Relaxed point defects in MnRu5Ga4 (P4/mmm)

Each is one defect in a periodic cell, named by the atoms that it adds and removes. Nearby atoms may have rearranged, and its site needn't be the most stable one. Unless it was free, the lattice is the bulk crystal's, which may come from another functional.

One Mn vacancy (Ga64Mn15Ru80, net moment 2.1 μB), relaxed in r2SCAN:
159
Lattice="5.9954 5.9954 0 5.9954 -5.9954 0 0 0 -29.9026" pbc="T T T"
Mn 3.018 3.017 -29.853
Mn 9.069 -0.051 -29.84
Mn 5.946 3.072 -29.84
Ru 5.904 5.902 -29.803
Ru 4.497 -1.5 -28.451
Ru 4.492 -4.43 -28.405
Ru 1.568 -1.505 -28.405
Ru 7.438 -1.497 -28.411
Ru 4.5 1.441 -28.411
Ru 1.514 1.512 -28.399
Ru 7.501 1.503 -28.414
Ga 9.037 -0.052 -26.967
Ga 5.945 3.04 -26.967
Ga 3.068 3.066 -26.983
Ga 5.932 5.93 -26.984
Ga 3.003 -2.994 -26.876
Ga 5.999 -2.991 -26.885
Ga 3.006 0.002 -26.885
Ga 5.998 0.001 -26.889
Ru 7.53 -1.501 -25.461
Ru 1.5 1.499 -25.47
Ru 4.496 1.532 -25.461
Ru 7.494 1.497 -25.454
Ru 10.495 1.458 -25.473
Ru 7.456 4.498 -25.473
Ru 4.5 -1.498 -25.425
Ru 4.497 4.496 -25.363
Ga 6 -3.005 -23.945
Ga 0.019 0.017 -23.928
Ga 2.992 0.003 -23.945
Ga 6 0.003 -23.942
Ga 8.978 0.014 -23.925
Ga 2.982 2.98 -23.928
Ga 6.011 2.981 -23.925
Ga 8.991 2.993 -23.947
Ru 4.496 -4.491 -22.435
Ru 1.506 -1.501 -22.435
Ru 4.496 -1.501 -22.439
Ru 7.488 -1.501 -22.431
Ru 1.5 1.498 -22.431
Ru 4.496 1.491 -22.431
Ru 7.495 1.498 -22.429
Ru 4.497 4.496 -22.423
Ga 2.999 -2.998 -20.933
Ga 5.992 -2.999 -20.934
Ga 2.998 -0.005 -20.934
Ga 5.993 -0.004 -20.935
Ga 8.995 -0.005 -20.935
Ga 3 2.998 -20.935
Ga 5.992 2.998 -20.935
Ga 5.992 5.99 -20.936
Ru 4.495 -1.502 -19.417
Ru 7.49 -1.502 -19.42
Ru 1.497 1.495 -19.423
Ru 4.495 1.492 -19.42
Ru 7.492 1.495 -19.424
Ru 10.49 1.498 -19.421
Ru 4.494 4.492 -19.426
Ru 7.495 4.493 -19.421
Ga 5.995 -3.003 -17.951
Ga 2.994 -0.003 -17.951
Ga 5.994 -0.003 -17.95
Ga 8.992 -0.005 -17.952
Ga 2.996 2.994 -17.952
Ga 5.992 2.995 -17.952
Ga 8.989 2.992 -17.951
Ga 5.992 5.99 -17.952
Ru 4.493 -1.504 -16.429
Ru 7.49 -1.504 -16.428
Ru 1.496 1.494 -16.428
Ru 4.493 1.493 -16.428
Ru 7.491 1.494 -16.428
Ru 10.489 1.495 -16.428
Ru 4.494 4.492 -16.428
Ru 7.492 4.492 -16.428
Mn 5.992 -3.003 -14.956
Mn 2.994 -0.005 -14.956
Mn 5.992 -0.005 -14.956
Mn 8.99 -0.006 -14.956
Mn 2.994 2.993 -14.956
Mn 5.991 2.993 -14.956
Mn 8.989 2.992 -14.956
Mn 5.991 5.989 -14.956
Ru 4.492 -1.505 -13.483
Ru 7.491 -1.505 -13.483
Ru 1.495 1.493 -13.483
Ru 4.492 1.494 -13.483
Ru 7.49 1.493 -13.483
Ru 10.487 1.493 -13.482
Ru 4.492 4.49 -13.481
Ru 7.49 4.49 -13.482
Ga 5.99 -3.004 -11.961
Ga 2.993 -0.007 -11.961
Ga 5.99 -0.007 -11.961
Ga 8.988 -0.007 -11.96
Ga 2.993 2.991 -11.959
Ga 5.99 2.991 -11.96
Ga 8.988 2.991 -11.96
Ga 5.99 5.988 -11.961
Ru 4.491 -1.506 -10.489
Ru 7.487 -1.506 -10.49
Ru 1.492 1.49 -10.492
Ru 4.491 1.49 -10.49
Ru 7.488 1.491 -10.491
Ru 10.487 1.492 -10.492
Ru 4.491 4.489 -10.49
Ru 7.489 4.49 -10.492
Ga 5.99 -3.007 -8.976
Ga 2.99 -0.007 -8.976
Ga 5.99 -0.007 -8.975
Ga 8.985 -0.007 -8.978
Ga 2.988 2.986 -8.977
Ga 5.99 2.988 -8.978
Ga 8.986 2.988 -8.976
Ga 5.99 5.988 -8.977
Ru 4.489 -1.508 -7.478
Ru 7.486 -1.508 -7.477
Ru 1.489 1.488 -7.471
Ru 4.489 1.489 -7.477
Ru 7.488 1.49 -7.474
Ru 10.485 1.489 -7.477
Ru 4.487 4.486 -7.488
Ru 7.486 4.487 -7.477
Ga 5.985 -3.005 -5.977
Ga 2.992 -0.012 -5.977
Ga 5.986 -0.011 -5.976
Ga 8.989 -0.013 -5.979
Ga 2.989 2.987 -5.979
Ga 5.985 2.991 -5.979
Ga 8.989 2.992 -5.978
Ga 5.98 5.979 -5.977
Ru 4.492 -1.505 -4.454
Ru 7.484 -1.509 -4.462
Ru 1.488 1.486 -4.47
Ru 4.489 1.487 -4.462
Ru 7.487 1.49 -4.471
Ru 10.483 1.493 -4.463
Ru 4.479 4.477 -4.468
Ru 7.49 4.486 -4.463
Ga 5.997 -3.01 -2.985
Ga 2.987 0 -2.985
Ga 5.994 -0.003 -2.98
Ga 8.971 0.003 -2.999
Ga 2.962 2.96 -2.991
Ga 6 2.974 -2.999
Ga 8.987 2.99 -2.996
Ga 5.989 5.987 -3.005
Ru 4.492 -1.505 -1.477
Ru 7.51 -1.51 -1.46
Ru 4.487 1.513 -1.46
Ru 10.468 1.486 -1.478
Ru 4.478 4.476 -1.527
Ru 7.483 4.471 -1.478
Ru 1.446 1.445 -1.432
Ru 7.495 1.498 -1.45
Mn 5.996 -2.993 -0.017
Mn 3.005 -0.001 -0.017
Mn 6.014 0.016 -0.023
Mn 8.985 2.988 -0.011

One Ru vacancy (Ga64Mn16Ru79), relaxed in r2SCAN:
159
Lattice="5.9954 5.9954 0 5.9954 -5.9954 0 0 0 -29.9026" pbc="T T T"
Mn 2.998 -2.998 -29.895
Mn 5.995 -2.997 -29.895
Mn 2.999 -0.001 -29.895
Mn 5.995 0 -29.895
Mn 8.993 0 -29.895
Mn 2.999 2.999 -29.895
Mn 5.995 2.998 -29.895
Mn 5.995 5.995 -29.895
Ru 4.498 -4.497 -28.423
Ru 1.499 -1.498 -28.423
Ru 4.497 -1.499 -28.421
Ru 7.494 -1.5 -28.423
Ru 1.499 1.499 -28.417
Ru 4.496 1.499 -28.423
Ru 7.494 1.499 -28.422
Ru 4.497 4.497 -28.421
Ga 5.997 -2.999 -26.899
Ga 0.001 0.001 -26.899
Ga 2.997 0.001 -26.899
Ga 5.998 0.003 -26.896
Ga 8.991 0.003 -26.896
Ga 2.997 2.997 -26.899
Ga 5.998 2.995 -26.896
Ga 8.991 2.995 -26.896
Ru 4.497 -1.499 -25.453
Ru 4.497 4.497 -25.453
Ru 4.513 -4.497 -25.422
Ru 1.499 -1.483 -25.422
Ru 7.494 -1.515 -25.422
Ru 1.499 1.499 -25.4
Ru 4.481 1.499 -25.422
Ru 7.494 1.499 -25.434
Ga 3.002 -2.994 -23.928
Ga 5.996 -2.998 -23.91
Ga 0.001 0.001 -23.91
Ga 2.997 0.001 -23.91
Ga 5.991 -0.004 -23.928
Ga 8.997 -0.004 -23.928
Ga 2.997 2.997 -23.91
Ga 5.991 3.002 -23.928
Ru 4.509 -4.497 -22.427
Ru 1.499 -1.486 -22.427
Ru 4.497 -1.499 -22.427
Ru 7.494 -1.512 -22.427
Ru 4.484 1.499 -22.427
Ru 7.494 1.499 -22.427
Ru 4.497 4.497 -22.427
Ga 3.002 -2.994 -20.926
Ga 5.996 -2.998 -20.944
Ga 0.001 0.001 -20.944
Ga 2.997 0.001 -20.944
Ga 5.991 -0.004 -20.926
Ga 8.997 -0.004 -20.926
Ga 2.997 2.997 -20.944
Ga 5.991 3.002 -20.926
Ru 1.499 1.499 -19.453
Ru 4.513 -4.497 -19.432
Ru 1.499 -1.483 -19.432
Ru 4.497 -1.499 -19.401
Ru 7.494 -1.515 -19.432
Ru 4.48 1.499 -19.432
Ru 7.494 1.499 -19.42
Ru 4.497 4.497 -19.401
Ga 5.996 -2.999 -17.955
Ga 0.001 0.001 -17.955
Ga 2.997 0.001 -17.955
Ga 5.998 0.003 -17.958
Ga 8.991 0.003 -17.958
Ga 2.997 2.997 -17.955
Ga 5.998 2.995 -17.958
Ga 8.991 2.995 -17.958
Ru 4.498 -4.497 -16.431
Ru 1.499 -1.498 -16.431
Ru 4.497 -1.499 -16.432
Ru 7.494 -1.5 -16.431
Ru 1.499 1.499 -16.437
Ru 4.496 1.499 -16.431
Ru 7.494 1.499 -16.432
Ru 4.497 4.497 -16.432
Mn 2.998 -2.998 -14.959
Mn 5.995 -2.997 -14.959
Mn 2.999 -0.001 -14.959
Mn 5.995 0 -14.959
Mn 8.993 0 -14.959
Mn 2.999 2.999 -14.959
Mn 5.995 2.998 -14.959
Mn 5.995 5.995 -14.959
Ru 4.496 -4.497 -13.486
Ru 1.499 -1.5 -13.486
Ru 4.497 -1.499 -13.485
Ru 7.494 -1.498 -13.486
Ru 1.499 1.499 -13.491
Ru 4.498 1.499 -13.486
Ru 7.494 1.499 -13.486
Ru 4.497 4.497 -13.485
Ga 2.997 -2.998 -11.962
Ga 5.997 -2.999 -11.963
Ga 0.001 0.001 -11.963
Ga 2.997 0.001 -11.963
Ga 5.996 0 -11.962
Ga 8.993 0 -11.962
Ga 2.997 2.997 -11.963
Ga 5.996 2.997 -11.962
Ru 4.497 -4.497 -10.492
Ru 1.499 -1.499 -10.492
Ru 4.497 -1.499 -10.492
Ru 7.494 -1.499 -10.492
Ru 1.499 1.499 -10.493
Ru 4.496 1.499 -10.492
Ru 7.494 1.499 -10.491
Ru 4.497 4.497 -10.492
Ga 2.998 -2.998 -8.976
Ga 5.995 -2.998 -8.976
Ga 0 0 -8.976
Ga 2.998 0 -8.976
Ga 5.995 0 -8.976
Ga 8.993 0 -8.976
Ga 2.998 2.998 -8.976
Ga 5.995 2.998 -8.976
Ru 4.497 -4.497 -7.476
Ru 1.499 -1.499 -7.476
Ru 4.497 -1.499 -7.476
Ru 7.494 -1.499 -7.476
Ru 1.499 1.499 -7.476
Ru 4.497 1.499 -7.476
Ru 7.494 1.499 -7.476
Ru 4.497 4.497 -7.476
Ga 2.998 -2.998 -5.975
Ga 5.995 -2.998 -5.975
Ga 0 0 -5.975
Ga 2.998 0 -5.975
Ga 5.995 0 -5.975
Ga 8.993 0 -5.975
Ga 2.998 2.998 -5.975
Ga 5.995 2.998 -5.975
Ru 4.497 -4.497 -4.459
Ru 1.499 -1.499 -4.459
Ru 4.497 -1.499 -4.459
Ru 7.494 -1.499 -4.459
Ru 1.499 1.499 -4.459
Ru 4.496 1.499 -4.459
Ru 7.494 1.499 -4.46
Ru 4.497 4.497 -4.459
Ga 2.997 -2.998 -2.99
Ga 5.997 -2.999 -2.988
Ga 0.001 0.001 -2.988
Ga 2.997 0.001 -2.988
Ga 5.996 0 -2.99
Ga 8.993 0 -2.99
Ga 2.997 2.997 -2.988
Ga 5.996 2.997 -2.99
Ru 4.496 -4.497 -1.466
Ru 1.499 -1.5 -1.466
Ru 4.497 -1.499 -1.467
Ru 7.494 -1.498 -1.466
Ru 1.499 1.499 -1.46
Ru 4.498 1.499 -1.466
Ru 7.494 1.499 -1.465
Ru 4.497 4.497 -1.467

One Ga vacancy (Ga63Mn16Ru80, net moment 2.2 μB), relaxed in r2SCAN:
159
Lattice="5.9954 5.9954 0 5.9954 -5.9954 0 0 0 -29.9026" pbc="T T T"
Mn 3.009 -3.008 -29.89
Mn 6.005 -3.007 -29.894
Mn 0.013 -0.012 -29.894
Mn 3.004 -0.008 -29.894
Mn 9.004 -0.009 -29.894
Mn 3.005 2.991 -29.891
Mn 6.005 2.993 -29.894
Ru 4.513 -4.512 -28.414
Ru 1.514 -1.512 -28.417
Ru 4.51 -1.504 -28.423
Ru 7.496 -1.499 -28.423
Ru 1.505 1.489 -28.419
Ru 4.511 1.485 -28.428
Ru 7.501 1.487 -28.423
Ru 4.508 4.491 -28.419
Ga 3.03 -3.028 -26.916
Ga 5.996 -2.997 -26.892
Ga 0.013 -0.012 -26.886
Ga 3.02 -0.003 -26.906
Ga 6.001 -0.005 -26.875
Ga 8.994 0.001 -26.892
Ga 3.005 2.991 -26.93
Ga 6 2.976 -26.906
Ru 4.55 -4.549 -25.392
Ru 1.514 -1.513 -25.435
Ru 4.468 -1.517 -25.412
Ru 7.507 -1.511 -25.437
Ru 1.523 1.493 -25.439
Ru 4.493 1.503 -25.434
Ru 7.514 1.529 -25.412
Ru 4.504 4.474 -25.439
Ga 2.992 -2.991 -23.896
Ga 6.003 -3.018 -23.925
Ru 0.058 -0.057 -23.857
Ga 2.953 -0.028 -23.887
Ga 5.991 0.006 -23.931
Ga 9.014 -0.006 -23.925
Ga 3.002 2.995 -23.933
Ga 6.025 3.043 -23.887
Ru 4.478 -4.477 -22.409
Ru 4.501 -1.509 -22.419
Ru 7.503 -1.506 -22.428
Ru 1.514 1.509 -22.41
Ru 4.482 1.514 -22.425
Ru 7.505 1.496 -22.419
Ru 4.487 4.482 -22.41
Ga 0.023 -0.021 -20.995
Ga 2.97 -2.969 -20.927
Ga 5.992 -2.991 -20.911
Ga 3.006 -0.012 -20.941
Ga 5.992 0.004 -20.926
Ga 8.988 0.004 -20.911
Ga 3 2.996 -20.877
Ga 6.009 2.991 -20.941
Ru 4.501 -4.5 -19.421
Ru 1.498 -1.497 -19.425
Ru 4.483 -1.494 -19.419
Ru 7.492 -1.495 -19.403
Ru 1.496 1.469 -19.442
Ru 4.502 1.494 -19.397
Ru 7.49 1.513 -19.419
Ru 4.527 4.5 -19.442
Ga 3.006 -3.005 -17.954
Ga 5.998 -3.005 -17.956
Ga 9.002 -0.001 -17.956
Ga 2.999 2.998 -17.959
Ga 5.99 -5.989 -17.945
Ga 2.999 0.003 -17.946
Ga 5.999 -0.002 -17.945
Ga 5.993 2.997 -17.946
Ru 4.497 -4.496 -16.425
Ru 1.502 -1.501 -16.432
Ru 4.498 -1.502 -16.425
Ru 7.499 -1.503 -16.428
Ru 1.503 1.499 -16.426
Ru 4.497 1.499 -16.425
Ru 7.499 1.499 -16.425
Ru 4.498 4.494 -16.426
Mn 3.001 -3 -14.953
Mn 5.999 -2.999 -14.953
Mn 0.003 -0.002 -14.957
Mn 3.002 -0.002 -14.954
Mn 5.999 -0.003 -14.955
Mn 8.995 -0.002 -14.953
Mn 3 2.996 -14.952
Mn 5.999 2.995 -14.954
Ru 4.5 -4.499 -13.48
Ru 1.502 -1.501 -13.485
Ru 4.501 -1.501 -13.481
Ru 7.498 -1.501 -13.48
Ru 1.502 1.497 -13.481
Ru 4.501 1.496 -13.48
Ru 7.497 1.495 -13.481
Ru 4.5 4.494 -13.481
Ga 3.001 -3 -11.959
Ga 6 -3.001 -11.958
Ga 0.005 -0.004 -11.959
Ga 3.001 -0.004 -11.959
Ga 6 -0.003 -11.957
Ga 8.998 -0.003 -11.958
Ga 3.002 2.994 -11.958
Ga 6.001 2.996 -11.959
Ru 4.501 -4.5 -10.488
Ru 1.504 -1.503 -10.489
Ru 4.502 -1.503 -10.488
Ru 7.5 -1.503 -10.488
Ru 1.504 1.495 -10.488
Ru 4.502 1.495 -10.488
Ru 7.499 1.495 -10.488
Ru 4.501 4.492 -10.488
Ga 3.003 -3.002 -8.973
Ga 6.001 -3.002 -8.973
Ga 0.006 -0.005 -8.973
Ga 3.003 -0.005 -8.973
Ga 6.001 -0.005 -8.973
Ga 8.999 -0.004 -8.973
Ga 3.004 2.993 -8.973
Ga 6.001 2.993 -8.973
Ru 4.503 -4.502 -7.472
Ru 1.505 -1.504 -7.473
Ru 4.503 -1.504 -7.472
Ru 7.501 -1.504 -7.472
Ru 1.506 1.494 -7.473
Ru 4.503 1.494 -7.472
Ru 7.501 1.494 -7.472
Ru 4.503 4.491 -7.473
Ga 3.005 -3.003 -5.972
Ga 6.002 -3.004 -5.972
Ga 0.007 -0.006 -5.972
Ga 3.004 -0.006 -5.972
Ga 6.002 -0.006 -5.972
Ga 9 -0.006 -5.972
Ga 3.005 2.992 -5.972
Ga 6.003 2.992 -5.972
Ru 4.504 -4.503 -4.457
Ru 1.507 -1.506 -4.456
Ru 4.505 -1.505 -4.456
Ru 7.502 -1.505 -4.457
Ru 1.506 1.493 -4.457
Ru 4.505 1.492 -4.457
Ru 7.502 1.492 -4.456
Ru 4.504 4.49 -4.457
Ga 3.007 -3.006 -2.986
Ga 6.003 -3.005 -2.987
Ga 0.009 -0.008 -2.987
Ga 3.006 -0.007 -2.987
Ga 6.003 -0.007 -2.986
Ga 9.001 -0.006 -2.987
Ga 3.006 2.991 -2.988
Ga 6.004 2.991 -2.987
Ru 4.507 -4.506 -1.463
Ru 1.508 -1.507 -1.464
Ru 4.505 -1.507 -1.464
Ru 7.504 -1.507 -1.465
Ru 1.507 1.492 -1.465
Ru 4.503 1.493 -1.465
Ru 7.503 1.491 -1.464
Ru 4.505 4.489 -1.465
Mn 6.004 -0.008 0.003
